Relaxed structures from a DFT study of the aqueous cleavage of the B-F bond of [B(OH)2F-F]⁻ by OH⁻; 3 further explicit waters

They can include metastable forms and fragments. Learned potentials proposed many of the starting structures.

The reactants' complex (1 B, 2 F, 9 H and 6 O atoms, charge -2, singlet), relaxed in B3LYP-D4 in a continuum of water:
18
pbc="F F F"
O 0.903 1.223 1.699
B 0.836 1.932 0.462
O -0.521 2.013 -0.061
F 1.376 3.253 0.656
F 1.699 1.314 -0.554
O -0.882 -2.036 -0.522
O 0.528 -1.531 1.561
O 0.71 -0.769 -2.198
O -2.459 0.002 0.11
H 0.726 0.26 1.6
H -0.544 2.428 -0.935
H -0.023 -1.796 0.734
H 1.409 -1.903 1.407
H -1.79 0.721 0.066
H 1.035 -0.043 -1.634
H 0.1 -1.299 -1.595
H -1.938 -0.819 -0.136
H -1.165 -2.951 -0.661

The products' complex (1 B, 2 F, 9 H and 6 O atoms, charge -2, singlet), relaxed in B3LYP-D4 in a continuum of water:
18
pbc="F F F"
O 0.258 -0.163 -1.87
B -0.691 -1.057 -1.212
O -1.776 -0.287 -0.609
F -1.259 -1.964 -2.217
F 1.087 1.667 1.923
O -0.014 -1.859 -0.196
O 1.085 2.2 -0.651
O 1.907 -0.793 1.503
O -1.443 0.954 1.861
H 0.99 -0.656 -2.267
H -2.204 0.288 -1.259
H -0.634 -2.442 0.264
H 0.797 1.353 -1.061
H -0.491 1.235 1.901
H 1.615 0.139 1.683
H 1.216 -1.157 0.903
H -1.54 0.525 0.98
H 1.097 2.017 0.325

An intermediate (1 B, 2 F, 9 H and 6 O atoms, charge -2, singlet), relaxed in B3LYP-D4 in a continuum of water:
18
pbc="F F F"
O 1.342 0.191 -1.321
B 0.251 -0.384 -1.956
O -1.025 -0.266 -1.666
F 0.669 -1.184 -3.023
F 0.448 -0.498 2.335
O -1.849 1.89 -0.404
O -1.508 -1.446 0.823
O 2.289 -1.598 0.824
O 0.617 1.643 0.871
H 1.079 0.763 -0.553
H -1.561 1.057 -0.898
H -2.597 1.611 0.144
H -0.789 -1.096 1.408
H -1.335 -1.036 -0.056
H 1.609 -1.211 1.439
H 2.127 -1.12 -0.01
H -0.298 1.827 0.56
H 0.531 0.859 1.485
